Relaxed point defects in Bi14MoO24 (P1)

Each is one defect in a periodic cell, named by the atoms that it adds and removes. Nearby atoms may have rearranged, and its site needn't be the most stable one. Unless it was free, the lattice is the bulk crystal's, which may come from another functional.

Po in place of one Bi atom (Bi27Mo2O48Po, charge +1), loosely relaxed in r2SCAN:
78
Lattice="-4.4183 4.3373 8.6306 4.3179 -4.4639 8.6253 8.7987 8.7839 -0.0064" pbc="T T T"
O 3.368 3.161 1.348
O 7.646 7.508 1.262
O 4.793 6.058 1.387
O 0.414 1.598 1.553
Bi 4.345 4.396 2.797
Bi 6.042 7.984 2.774
Bi 2.474 0.965 3.069
O 2.588 5.355 3.596
O 6.967 9.768 3.635
O 6.906 5.305 3.719
O 1.476 -0.631 4.39
O 4.147 -0.125 4.376
O 0.976 2.035 4.408
O 3.602 2.526 4.396
O 4.22 8.623 4.38
Mo 6.982 5.406 5.486
Bi 3.045 -1.558 5.721
Bi 5.022 1.441 5.717
Bi 3.065 7.23 5.724
Bi 5.079 10.197 5.715
Bi 0.02 0.419 5.793
Bi 2.03 3.434 5.772
O 7.282 7.091 5.958
O 8.29 4.354 6.061
O 5.418 4.874 6.105
O -0.481 4.486 6.15
O 4.125 8.672 7.049
O 1.478 -0.691 7.079
O 4.145 -0.128 7.057
O 0.995 1.996 7.145
O 3.622 2.498 7.131
O 1.432 7.975 7.135
O 7.005 0.89 7.786
O 11.341 5.306 7.797
O 7.04 9.643 7.816
O 2.519 5.345 7.901
Bi 2.572 0.926 8.462
Bi 2.667 9.812 8.503
Bi 4.306 -4.438 8.632
Bi 6.007 -0.847 8.578
Bi 9.575 6.236 8.627
Bi 6.032 7.915 8.627
Bi -0.876 2.657 8.656
Bi 7.93 2.685 8.651
Bi 4.361 4.308 8.678
Po 0.86 6.281 8.668
O 4.771 0.254 9.906
O 4.787 9.051 9.901
O 1.839 -1.332 9.973
O 0.333 1.607 10.025
O 3.219 3.067 9.967
O 6.201 3.103 10.009
O 9.132 4.578 10.037
O 0.441 4.671 10.001
O 1.879 7.373 9.979
O -2.501 3.096 10.115
O 7.589 7.482 10.118
O 4.807 5.922 10.163
Bi 3.459 -1.747 11.429
Bi 5.155 1.842 11.36
Bi 1.597 3.534 11.408
Bi 8.695 8.726 11.436
Bi 5.199 10.629 11.396
Bi 3.584 7.006 11.494
Bi 6.891 5.322 11.683
O 2.594 5.269 12.302
O 6.929 9.673 12.286
O 2.509 0.94 12.368
O 5.324 6.397 12.986
O 7.976 6.821 13.044
O 5.863 3.729 13.061
Mo 2.52 1.023 14.137
Bi 4.377 4.743 14.435
Bi 6.398 7.783 14.403
O 2.759 2.716 14.628
O 0.948 0.454 14.696
O 5.408 6.294 15.749
O 8.024 6.84 15.771

Po in place of one Bi atom (Bi27Mo2O48Po, charge -1), loosely relaxed in r2SCAN:
78
Lattice="-4.4183 4.3373 8.6306 4.3179 -4.4639 8.6253 8.7987 8.7839 -0.0064" pbc="T T T"
Bi 8.705 8.702 0.159
O 4.713 5.7 0.983
O 7.492 7.327 1.312
O 3.248 3.093 1.384
O 0.24 1.253 1.914
Bi 4.364 4.357 2.695
Po 5.995 8.034 2.809
Bi 2.49 0.913 3.027
O 2.537 5.217 3.556
O 7.131 4.744 4.037
O 3.752 2.494 4.297
O 1.509 -0.631 4.403
O 1.138 2.067 4.408
O 4.259 8.68 4.387
O -1.648 1.891 4.654
O 7.178 7.381 5.247
Mo 6.798 5.655 5.511
Bi 5.122 1.336 5.595
Bi 2.208 3.494 5.688
Bi 2.987 -1.563 5.755
Bi -0.017 0.599 5.767
Bi 3.113 7.199 5.772
Bi 5.113 10.262 5.783
O -0.021 4.76 5.885
O 5.091 5.44 5.952
O 7.818 5.028 6.801
O 4.138 -0.133 6.984
O 1.058 2.102 7.126
O 3.743 2.465 7.061
O 1.426 8.059 7.051
O 4.146 8.551 7.125
O 1.506 -0.754 7.197
O 6.899 0.829 7.627
O 2.679 5.41 7.812
O 7.056 9.636 7.781
O 11.395 5.362 7.909
Bi 2.648 1.012 8.389
Bi 6 -0.85 8.516
Bi 2.455 9.722 8.489
Bi 7.877 2.654 8.59
Bi 4.408 4.328 8.569
Bi 0.809 6.214 8.589
Bi 6.02 7.914 8.608
Bi -0.853 2.676 8.669
Bi 9.607 6.268 8.695
O 4.782 0.341 9.773
O 3.228 3.095 9.841
O 9.062 4.307 9.903
O 0.332 1.562 9.999
O 0.404 4.504 9.975
O 1.843 7.411 9.972
O 4.819 8.961 9.974
O -2.505 2.995 10.129
O 6.309 3.064 10.132
O 4.881 5.849 10.101
O 7.594 7.457 10.095
O 1.726 -1.527 10.335
Bi 5.176 1.811 11.377
Bi 1.601 3.449 11.361
Bi 3.545 6.982 11.358
Bi 8.696 8.666 11.442
Bi 5.188 10.566 11.451
Bi 3.556 -1.624 11.579
Bi 6.862 5.256 11.654
O 2.529 5.242 12.213
O 6.871 9.596 12.338
O 2.31 0.783 12.475
O 5.838 3.7 12.949
O -0.215 4.108 12.959
O 5.357 6.356 12.989
O 7.992 6.894 13.063
Mo 2.663 0.916 14.209
Bi 4.367 4.717 14.345
Bi 6.42 7.76 14.376
O 2.616 2.642 14.63
O 1.447 0.048 15.142
O 5.29 6.307 15.671
O 7.875 6.86 15.793

Po in place of one Bi atom (Bi27Mo2O48Po, atomic moments summing to 0.6 μB), relaxed in r2SCAN:
78
Lattice="-4.4183 4.3373 8.6306 4.3179 -4.4639 8.6253 8.7987 8.7839 -0.0064" pbc="T T T"
O 7.627 7.503 1.28
O 4.786 6.081 1.413
O 0.428 1.639 1.498
O 3.206 3.148 1.618
Bi 6.033 7.994 2.786
Bi 4.366 4.425 2.865
Bi 2.551 1.046 3.023
O 7.013 9.76 3.613
O 6.964 5.341 3.745
O 2.564 5.446 3.698
O 1.48 -0.666 4.39
O 4.158 -0.163 4.388
O 1.012 2.019 4.357
O 3.703 2.485 4.379
Mo 7.016 5.456 5.508
Bi 3.037 -1.579 5.709
Bi 0.06 0.44 5.743
Bi 5.069 1.372 5.708
Bi 3.057 7.208 5.702
Bi 2.07 3.46 5.781
Bi 5.073 10.204 5.754
O -0.252 4.578 5.913
O 7.202 7.164 5.946
O 8.38 4.497 6.12
O 5.479 4.837 6.113
O 1.489 -0.69 7.066
O 4.162 -0.182 7.075
O 1.027 2.005 7.124
O 3.682 2.443 7.12
O 1.461 7.974 7.15
O 4.131 8.674 7.058
O 2.531 5.151 7.599
O 11.308 5.273 7.794
O 7 9.663 7.817
O 7.095 0.823 7.851
Bi 2.613 0.918 8.443
Bi 2.648 9.788 8.541
Bi -0.882 2.676 8.64
Bi 4.337 4.299 8.619
Bi 13.1 4.326 8.63
Bi 9.568 6.235 8.621
Bi 5.995 7.919 8.614
Bi 6.054 -0.896 8.65
Bi 7.909 2.675 8.681
Po 1.017 6.219 8.768
O 4.783 0.252 9.909
O 3.158 3.092 9.903
O 4.75 9.053 9.899
O 1.838 -1.349 9.976
O 0.294 1.598 10.015
O -2.553 3.084 10.036
O 6.199 3.08 10.046
O 0.319 4.572 10.04
O 9.131 4.584 10.038
O 4.642 5.996 10.049
O 7.536 7.464 10.129
O 1.727 7.694 10.168
Bi 3.487 -1.735 11.42
Bi 5.149 1.838 11.391
Bi 1.583 3.511 11.407
Bi 8.677 8.718 11.413
Bi 5.196 10.653 11.392
Bi 3.513 7.063 11.48
Bi 6.884 5.339 11.719
O 2.486 5.32 12.234
O 2.365 0.861 12.339
O 6.928 9.691 12.268
O 8.506 4.194 12.992
O 5.31 6.376 13.013
O 7.968 6.822 13.049
O 5.839 3.712 13.069
Mo 2.593 0.997 14.09
Bi 6.378 7.777 14.423
O 2.704 2.733 14.458
Bi 4.383 4.717 14.485
O 1.171 0.288 14.851
O 5.387 6.304 15.77
O 8.013 6.839 15.771

Po in place of one Bi atom (Bi27Mo2O48Po, charge +1), relaxed in HSE06:
78
Lattice="-4.4183 4.3373 8.6306 4.3179 -4.4639 8.6253 8.7987 8.7839 -0.0064" pbc="T T T"
O 0.419 1.643 1.445
O 7.55 7.622 1.357
O 3.257 3.189 1.479
O 4.771 6.125 1.457
Po 6.032 8.035 2.705
Bi 4.328 4.413 2.814
Bi 2.533 0.978 3.096
O 6.974 9.666 3.484
O 2.579 5.358 3.648
O 6.892 5.476 3.748
O 4.278 8.597 4.347
O 1.511 -0.628 4.424
O 4.153 -0.116 4.4
O 0.989 2.019 4.384
O 3.618 2.513 4.412
Mo 6.989 5.47 5.5
Bi 3.057 -1.547 5.729
Bi 5.017 1.438 5.726
Bi 3.085 7.221 5.681
Bi 5.036 10.201 5.723
Bi 0.058 0.409 5.795
Bi 2.022 3.428 5.774
O 8.295 4.42 6.021
O 7.285 7.116 6.049
O -0.451 4.398 6.141
O 5.45 4.914 6.107
O 4.138 8.66 7.018
O 1.456 -0.736 7.094
O 4.109 -0.106 7.058
O 1.035 1.952 7.119
O 3.632 2.506 7.125
O 1.519 8.087 7.064
O 2.575 5.314 7.813
O 11.351 5.326 7.788
O 7.032 9.663 7.821
O 7.009 0.87 7.858
Bi 2.609 9.656 8.415
Bi 2.592 0.976 8.462
Bi 6.018 -0.865 8.645
Bi 4.309 4.347 8.64
Bi 13.066 4.331 8.623
Bi 0.818 6.221 8.638
Bi 9.615 6.287 8.578
Bi 6.057 7.946 8.623
Bi 7.884 2.647 8.669
Bi -0.873 2.659 8.692
O 1.865 -1.332 9.948
O 3.184 3.074 9.918
O 1.895 7.439 9.948
O 4.798 9.057 9.89
O 4.756 0.191 9.974
O 0.325 1.556 10.013
O 0.398 4.576 10.038
O 6.247 3.045 10.071
O -2.521 3.067 10.09
O 9.226 4.589 10.058
O 7.604 7.49 10.09
O 4.757 5.906 10.196
Bi 3.492 -1.749 11.354
Bi 5.172 1.822 11.378
Bi 1.611 3.541 11.398
Bi 3.478 7.035 11.421
Bi 8.695 8.721 11.408
Bi 5.236 10.591 11.385
Bi 6.798 5.33 11.688
O 2.512 5.314 12.242
O 6.955 9.67 12.256
O 2.485 0.812 12.427
O 5.871 3.723 13.028
O 5.314 6.352 13.014
O 7.927 6.772 13.064
Mo 2.562 0.948 14.173
Bi 4.391 4.734 14.413
Bi 6.37 7.733 14.411
O 2.857 2.625 14.61
O 1.024 0.432 14.831
O 5.357 6.282 15.748
O 7.977 6.798 15.767

Po in place of one Bi atom (Bi27Mo2O48Po, atomic moments summing to 0.8 μB), loosely relaxed in HSE06:
78
Lattice="-4.4183 4.3373 8.6306 4.3179 -4.4639 8.6253 8.7987 8.7839 -0.0064" pbc="T T T"
O 7.54 7.585 1.336
O 0.408 1.624 1.447
O 4.776 6.106 1.439
O 3.263 3.184 1.488
Po 6.021 7.971 2.699
Bi 4.369 4.416 2.822
Bi 2.489 0.973 3.117
O 6.987 9.596 3.482
O 2.624 5.403 3.655
O 6.83 5.48 3.736
O 4.281 8.578 4.34
O 4.152 -0.149 4.396
O 0.981 2.05 4.352
O 3.62 2.485 4.421
O 1.491 -0.626 4.463
Mo 7.017 5.567 5.534
Bi 3.037 -1.548 5.741
Bi 5.02 1.402 5.715
Bi 3.148 7.167 5.675
Bi 5.003 10.224 5.695
Bi 2.01 3.396 5.768
Bi -0.008 0.322 5.873
O 8.394 4.435 5.884
O -0.442 4.415 6.132
O 5.322 5.389 6.107
O 7.547 7.118 6.374
O 4.15 8.662 7.004
O 1.461 -0.731 7.141
O 4.096 -0.115 7.057
O 1.045 1.948 7.137
O 3.655 2.508 7.121
O 1.52 8.087 7.071
O 2.584 5.342 7.819
O 11.345 5.314 7.766
O 7.056 9.661 7.811
O 7.005 0.863 7.863
Bi 2.626 9.665 8.398
Bi 2.595 0.994 8.466
Bi 13.044 4.309 8.6
Bi 4.326 4.377 8.606
Bi 0.82 6.239 8.63
Bi 9.588 6.271 8.575
Bi 6.063 7.926 8.566
Bi 6.027 -0.871 8.671
Bi 7.89 2.645 8.656
Bi -0.882 2.667 8.712
O 3.204 3.098 9.901
O 4.79 9.053 9.866
O 1.846 -1.358 9.961
O 4.78 0.186 9.997
O 0.319 1.557 10.022
O 9.22 4.539 10.049
O 0.405 4.567 10.013
O 1.874 7.452 9.959
O 7.622 7.479 10.035
O -2.523 3.037 10.107
O 6.262 3.046 10.074
O 4.75 5.896 10.198
Bi 3.471 -1.798 11.373
Bi 5.197 1.828 11.389
Bi 1.626 3.556 11.38
Bi 3.473 7.058 11.426
Bi 8.674 8.693 11.395
Bi 5.192 10.553 11.379
Bi 6.778 5.31 11.676
O 2.477 5.345 12.239
O 6.906 9.6 12.24
O 2.468 0.804 12.426
O 5.872 3.722 13.017
O 5.292 6.354 12.995
O 7.912 6.77 13.027
Mo 2.561 0.95 14.166
Bi 4.411 4.713 14.417
Bi 6.266 7.783 14.378
O 2.848 2.632 14.588
O 1.035 0.43 14.843
O 5.341 6.295 15.743
O 7.976 6.799 15.76

Po in place of one Bi atom (Bi27Mo2O48Po, charge -1), loosely relaxed in HSE06:
78
Lattice="-4.4183 4.3373 8.6306 4.3179 -4.4639 8.6253 8.7987 8.7839 -0.0064" pbc="T T T"
Bi 8.679 8.713 0.17
O 4.715 5.708 0.986
O 7.462 7.339 1.298
O 3.245 3.121 1.369
O 0.216 1.236 1.918
Bi 4.355 4.365 2.674
Po 6.001 8.024 2.793
Bi 2.478 0.911 3.052
O 2.547 5.217 3.516
O 7.164 4.737 4.11
O 4.18 -0.215 4.332
O 3.727 2.483 4.305
O 1.514 -0.619 4.408
O 1.131 2.055 4.413
O -1.646 1.852 4.632
O 7.181 7.36 5.277
Bi 5.098 1.34 5.588
Mo 6.813 5.654 5.553
Bi 2.196 3.479 5.689
Bi 2.983 -1.547 5.754
Bi -0.016 0.593 5.764
Bi 3.125 7.226 5.759
Bi 5.09 10.264 5.767
O -0.032 4.764 5.929
O 5.122 5.448 5.99
O 7.817 5.044 6.845
O 4.128 -0.122 6.972
O 3.729 2.463 7.044
O 1.446 8.06 7.03
O 1.068 2.088 7.109
O 4.138 8.577 7.1
O 1.524 -0.75 7.195
O 6.903 0.845 7.634
O 2.673 5.388 7.814
O 7.049 9.649 7.787
O 11.387 5.358 7.926
Bi 2.648 1.014 8.356
Bi 6.019 -0.827 8.511
Bi 2.454 9.73 8.453
Bi 7.876 2.647 8.602
Bi 4.382 4.341 8.584
Bi 0.837 6.197 8.592
Bi 6.026 7.942 8.61
Bi -0.866 2.667 8.68
Bi 9.619 6.249 8.712
O 4.799 0.348 9.761
O 3.22 3.101 9.841
O 9.09 4.297 9.906
O 0.311 1.557 9.996
O 0.425 4.508 9.964
O 1.861 7.393 9.961
O 4.827 8.983 9.96
O -2.503 2.985 10.124
O 6.322 3.049 10.128
O 4.851 5.839 10.107
O 7.585 7.495 10.081
O 1.723 -1.559 10.348
Bi 5.194 1.79 11.349
Bi 1.616 3.466 11.339
Bi 3.526 6.964 11.346
Bi 8.68 8.685 11.425
Bi 5.198 10.556 11.432
Bi 3.535 -1.649 11.572
Bi 6.847 5.252 11.677
O 2.532 5.24 12.188
O 6.872 9.605 12.304
O 2.325 0.774 12.527
O 5.859 3.709 12.956
O 8.572 4.233 13.003
O 5.359 6.34 12.991
O 7.973 6.889 13.061
Mo 2.676 0.926 14.24
Bi 4.388 4.704 14.344
Bi 6.412 7.735 14.37
O 2.64 2.639 14.648
O 1.48 0.076 15.179
O 5.291 6.295 15.656
O 7.858 6.858 15.777

Ge in place of one Bi atom (Bi27GeMo2O48, charge -1), loosely relaxed in r2SCAN:
78
Lattice="-4.4183 4.3373 8.6306 4.3179 -4.4639 8.6253 8.7987 8.7839 -0.0064" pbc="T T T"
O 4.776 6.026 1.391
O 7.667 7.579 1.356
O 0.436 1.592 1.531
O 2.947 3.206 1.777
Bi 4.322 4.393 2.841
Bi 6.044 8.007 2.766
Bi 2.525 1.112 3.03
O 6.934 9.81 3.621
O 6.928 5.345 3.705
O 2.685 5.473 3.728
O 1.469 -0.623 4.398
O 4.183 -0.14 4.405
O 1.032 2.069 4.388
O 3.664 2.523 4.453
Mo 6.959 5.477 5.47
Bi 3.02 -1.557 5.689
Bi 5.054 1.398 5.74
Bi 3.046 7.239 5.706
Bi 5.053 10.227 5.716
Bi 0.055 0.465 5.785
Bi 2.054 3.478 5.858
O -0.453 4.292 5.856
O 7.221 7.178 5.907
O 8.268 4.468 6.106
O 5.384 4.936 6.056
O 1.606 8.305 6.952
O 1.463 -0.687 7.083
O 4.133 -0.163 7.077
O 1.035 2.009 7.148
O 4.243 8.637 7.092
O 3.668 2.477 7.177
O 11.337 5.309 7.804
O 7.073 9.69 7.821
O 7.027 0.838 7.86
O 2.512 5.199 7.936
Bi 2.57 9.685 8.426
Bi 2.644 0.893 8.506
Bi 6.041 -0.903 8.639
Bi 13.097 4.331 8.642
Bi 9.566 6.253 8.62
Bi 6.049 7.963 8.584
Bi -0.817 2.731 8.67
Bi 7.917 2.67 8.67
Bi 4.338 4.312 8.681
Ge 0.97 6.012 8.737
O 4.721 0.241 9.847
O 1.862 7.243 9.87
O 4.813 9.01 9.938
O 1.877 -1.341 9.954
O 0.334 1.635 10.045
O 3.311 3.026 10.045
O -2.529 3.091 10.038
O 0.501 4.613 9.994
O 9.142 4.565 10.003
O 6.268 3.08 10.142
O 7.638 7.481 10.073
O 4.792 5.884 10.214
Bi 3.426 7.036 11.348
Bi 3.49 -1.726 11.418
Bi 5.175 1.832 11.412
Bi 1.61 3.531 11.425
Bi 8.679 8.723 11.441
Bi 5.196 10.652 11.367
Bi 6.799 5.313 11.669
O 2.38 0.821 12.273
O 2.529 5.314 12.316
O 6.936 9.717 12.275
O 5.746 3.651 12.946
O 8.436 4.214 13.042
O 7.981 6.883 13.026
O 5.361 6.348 13.07
Mo 2.558 0.935 14.034
O 2.879 2.636 14.415
Bi 4.354 4.778 14.384
Bi 6.385 7.787 14.429
O 1.018 0.419 14.727
O 7.95 6.79 15.744
O 5.307 6.409 15.829

Ge in place of one Bi atom (Bi27GeMo2O48, charge +1), loosely relaxed in r2SCAN:
78
Lattice="-4.4183 4.3373 8.6306 4.3179 -4.4639 8.6253 8.7987 8.7839 -0.0064" pbc="T T T"
O 7.7 7.542 1.288
O 4.82 6.053 1.525
O 0.391 1.592 1.665
O 3.011 3.193 1.738
Bi 6.03 8.024 2.838
Bi 4.334 4.368 2.897
Bi 2.402 1.178 2.961
O 7.057 5.293 3.719
O 6.904 9.848 3.687
O 2.64 5.401 3.757
O 1.501 -0.602 4.359
O 4.259 -0.173 4.388
O 0.979 2.112 4.359
O 4.262 8.544 4.377
O 3.603 2.507 4.468
Mo 6.987 5.392 5.481
Bi 3.063 -1.556 5.632
O -0.522 4.527 5.561
Bi 5.043 1.387 5.706
Bi 3.114 7.063 5.746
Bi 0.039 0.399 5.766
Bi 2.047 3.447 5.816
Bi 5.018 10.168 5.759
O 5.327 5.009 5.949
O 7.391 7.046 5.994
O 8.138 4.231 6.169
O 1.485 -0.689 7.06
O 4.139 -0.14 7.083
O 0.977 1.988 7.103
O 3.941 8.689 7.054
O 3.647 2.504 7.17
O 1.181 7.337 7.189
O 7.012 9.625 7.727
O 11.277 5.243 7.795
O 2.901 5.42 7.843
O 7.1 0.794 7.908
Bi 2.613 0.874 8.432
Bi -0.938 2.673 8.503
Bi 4.301 -4.408 8.594
Bi 9.562 6.235 8.616
Ge 1.546 6.292 8.634
Bi 6.026 7.904 8.627
Bi 6 -0.888 8.657
Bi 4.551 4.253 8.687
Bi 2.789 9.846 8.705
Bi 7.966 2.623 8.755
O 0.563 4.993 9.37
O 4.816 9.144 9.846
O 1.878 -1.33 9.921
O 4.71 0.297 9.897
O 2.031 7.434 9.895
O 0.226 1.686 9.958
O 3.342 3.15 10.028
O -2.531 3.156 9.985
O 9.152 4.571 10.049
O 7.564 7.55 10.092
O 6.291 3.026 10.173
O 4.859 5.92 10.162
Bi 1.498 3.743 11.099
Bi -0.134 0.044 11.389
Bi 5.132 1.784 11.435
Bi 5.229 10.751 11.38
Bi 3.413 -1.691 11.486
Bi 3.606 6.989 11.512
Bi 6.841 5.223 11.799
O 2.186 1.5 12.248
O 2.49 5.315 12.259
O 6.962 9.784 12.276
O 5.228 6.251 13.073
O 7.871 6.747 13.137
O 5.892 3.668 13.218
Mo 2.393 1.11 13.982
O 0.932 0.283 14.515
Bi 6.311 7.638 14.488
Bi 4.346 4.542 14.597
O 2.579 2.642 14.847
O 5.443 6.056 15.799
O 8.03 6.877 15.88

Ge in place of one Bi atom (Bi27GeMo2O48, atomic moments summing to 0.7 μB), loosely relaxed in r2SCAN:
78
Lattice="-4.4183 4.3373 8.6306 4.3179 -4.4639 8.6253 8.7987 8.7839 -0.0064" pbc="T T T"
O 4.801 5.708 1.122
O 0.449 1.715 1.367
O 7.535 7.709 1.49
O 3.208 3.094 1.613
Ge 6.254 8.399 2.605
Bi 4.377 4.408 2.833
Bi 2.642 1.048 3.041
O 7.043 9.724 3.549
O 2.66 5.473 3.598
O 7.124 5.167 3.794
O 1.019 2.039 4.344
O 1.521 -0.655 4.43
O 4.205 -0.166 4.418
O 3.687 2.496 4.409
O 4.159 8.626 4.42
Mo 6.81 5.447 5.503
Bi 3.061 -1.589 5.731
Bi 0.059 0.397 5.72
O 5.053 5.502 5.747
Bi 3.08 7.169 5.693
Bi 5.098 1.372 5.802
Bi 2.076 3.435 5.782
Bi 5.058 10.134 5.804
O 7.593 6.946 6.029
O -0.352 4.595 6.183
O 7.459 4.077 6.395
O 1.471 -0.691 7.115
O 4.151 -0.176 7.11
O 1.021 1.981 7.092
O 3.651 2.47 7.108
O 1.43 8.128 7.107
O 4.179 8.557 7.095
O 6.825 0.98 7.813
O 2.533 5.223 7.816
O 11.318 5.292 7.795
O 6.954 9.672 7.806
Bi 2.518 0.911 8.468
Bi 2.388 9.584 8.511
Bi 7.931 2.63 8.643
Bi 4.356 4.316 8.624
Bi 0.807 6.208 8.624
Bi 9.57 6.269 8.639
Bi 6.005 7.89 8.644
Bi 6.003 -0.882 8.663
Bi -0.902 2.637 8.655
Bi 13.052 4.305 8.651
O 1.877 -1.283 9.947
O 0.351 1.525 9.93
O 1.94 7.476 9.887
O 4.753 0.154 10.013
O -2.557 3.036 10.049
O 3.259 3.102 9.965
O 4.79 5.963 10.041
O 4.819 8.929 10.043
O 6.237 3.086 10.063
O 0.385 4.644 10.136
O 7.655 7.443 10.077
O 9.285 4.674 10.207
Bi 3.564 -1.671 11.361
Bi 5.168 1.883 11.404
Bi 1.629 3.534 11.442
Bi 3.568 7.058 11.384
Bi 8.711 8.708 11.412
Bi 5.207 10.619 11.43
Bi 6.979 5.263 11.684
O 2.616 5.264 12.252
O 6.982 9.722 12.282
O 2.439 0.711 12.422
O 5.781 3.698 12.967
O 5.391 6.362 12.981
O 8.019 6.838 13.031
Mo 2.566 1.014 14.165
Bi 4.365 4.795 14.297
O 2.753 2.764 14.4
Bi 6.462 7.736 14.396
O 1.065 0.483 14.932
O 5.331 6.339 15.728
O 7.967 6.797 15.72

Ge in place of one Bi atom (Bi27GeMo2O48, charge +3), loosely relaxed in r2SCAN:
78
Lattice="-4.4183 4.3373 8.6306 4.3179 -4.4639 8.6253 8.7987 8.7839 -0.0064" pbc="T T T"
Bi 8.739 8.781 0.087
O 0.494 1.729 1.389
O 3.372 3.304 1.381
O 4.966 6.363 1.5
O 7.551 7.708 1.638
Ge 5.857 7.8 2.128
Bi 4.328 4.398 2.902
Bi 2.603 0.906 3.043
O 2.555 5.398 3.641
O 7.102 5.219 3.816
O 5.831 7.901 3.957
O 3.715 2.624 4.298
O 4.475 8.398 4.322
O 1.582 -0.672 4.424
O 4.198 -0.077 4.394
O 1.041 1.966 4.378
Mo 6.796 5.433 5.535
Bi 5.112 1.497 5.7
Bi 2.006 3.439 5.712
Bi 3.163 -1.537 5.759
Bi 0.13 0.348 5.786
O 5.052 5.657 5.844
Bi 3.059 7.034 5.776
Bi 5.1 10.157 5.839
O -0.336 4.527 6.166
O 7.806 6.72 6.216
O 7.215 3.89 6.312
O 3.638 2.566 7.045
O 4.108 8.594 7.005
O 1.556 -0.663 7.107
O 4.217 -0.059 7.089
O 0.995 1.974 7.1
O 1.425 8.107 7.103
O 2.612 5.479 7.739
O 6.983 0.976 7.823
O 11.364 5.304 7.811
O 6.937 9.7 7.792
Bi 2.584 1.066 8.424
Bi 2.565 9.535 8.432
Bi 7.89 2.764 8.517
Bi 6.063 -0.835 8.564
Bi 4.334 4.419 8.554
Bi 0.761 6.293 8.628
Bi 9.655 6.332 8.622
Bi -0.898 2.678 8.693
Bi 6.05 7.92 8.653
O 3.2 3.175 9.843
O 1.93 7.541 9.87
O 4.782 9.011 9.939
O 1.922 -1.257 10.01
O 0.346 1.535 9.965
O 6.248 3.133 9.972
O 4.771 0.141 10.068
O 0.361 4.616 10.068
O 9.236 4.68 10.117
O 7.605 7.469 10.138
O -2.498 3.088 10.179
O 4.847 5.94 10.164
Bi 3.718 -1.405 11.217
Bi -0.048 -0.041 11.427
Bi 5.213 2.028 11.415
Bi 1.64 3.591 11.394
Bi 3.517 7.112 11.408
Bi 6.791 5.421 11.531
Bi 5.231 10.585 11.481
O 2.522 5.361 12.243
O 6.993 9.654 12.336
O 2.46 0.779 12.456
O 5.921 3.784 12.947
O 5.346 6.459 12.929
O 7.984 6.664 13.105
Mo 2.592 0.995 14.216
Bi 4.42 4.802 14.32
Bi 6.515 7.726 14.377
O 2.832 2.72 14.558
O 1.104 0.458 15.012
O 5.383 6.324 15.709
O 8.075 6.795 15.785

Ge in place of one Bi atom (Bi27GeMo2O48, charge +2, atomic moments summing to 0.9 μB), loosely relaxed in r2SCAN:
78
Lattice="-4.4183 4.3373 8.6306 4.3179 -4.4639 8.6253 8.7987 8.7839 -0.0064" pbc="T T T"
Bi 8.753 8.762 0.046
O 0.492 1.667 1.352
O 3.318 3.292 1.485
O 7.549 7.644 1.516
O 4.967 6.398 1.598
Ge 5.921 7.808 2.229
Bi 4.334 4.44 2.943
Bi 2.601 0.959 3.068
O 2.571 5.453 3.651
O 7.184 5.167 3.844
O 6.162 7.886 3.997
O 1.022 2.017 4.346
O 3.707 2.618 4.342
O 1.575 -0.641 4.43
O 4.197 -0.068 4.414
Mo 6.792 5.483 5.531
Bi 5.09 1.488 5.748
Bi 2.002 3.449 5.744
O 5.029 5.656 5.725
Bi 3.022 7.088 5.687
Bi 5.061 10.037 5.692
Bi 3.135 -1.537 5.761
Bi 0.072 0.333 5.792
O 7.775 6.791 6.224
O -0.364 4.615 6.298
O 7.19 4 6.404
O 1.505 -0.671 7.116
O 4.196 -0.087 7.109
O 0.973 1.968 7.081
O 3.602 2.531 7.056
O 1.451 8.168 7.054
O 4.186 8.514 7.062
O 11.367 5.298 7.799
O 2.553 5.364 7.78
O 7.03 9.65 7.758
O 6.991 0.987 7.933
Bi 2.516 1.012 8.44
Bi 2.614 9.56 8.377
Bi 6.076 -0.848 8.61
Bi 7.935 2.772 8.589
Bi 4.339 4.407 8.572
Bi 0.784 6.274 8.64
Bi 9.633 6.294 8.638
Bi 6.067 7.898 8.627
Bi -0.899 2.664 8.654
O 1.93 -1.239 9.938
O 0.366 1.552 9.927
O 3.247 3.16 9.908
O 1.952 7.535 9.882
O 4.831 9.011 9.939
O 6.252 3.152 10.012
O 4.739 0.054 10.083
O -2.522 3.079 10.122
O 0.381 4.637 10.076
O 4.822 5.966 10.091
O 7.671 7.454 10.103
O 9.314 4.719 10.232
Bi 3.688 -1.481 11.202
Bi -0.05 -0.053 11.428
Bi 5.163 2.026 11.404
Bi 1.638 3.591 11.405
Bi 3.537 7.106 11.372
Bi 5.226 10.599 11.453
Bi 6.899 5.352 11.599
O 2.545 5.354 12.232
O 6.994 9.675 12.301
O 2.576 0.668 12.443
O 5.717 3.712 12.903
O 8.366 4.116 12.997
O 5.424 6.39 12.996
O 8.075 6.826 12.987
Mo 2.593 1.017 14.191
Bi 4.381 4.845 14.331
O 2.791 2.766 14.417
Bi 6.538 7.725 14.367
O 1.06 0.522 14.924
O 8.048 6.698 15.669
O 5.357 6.387 15.768
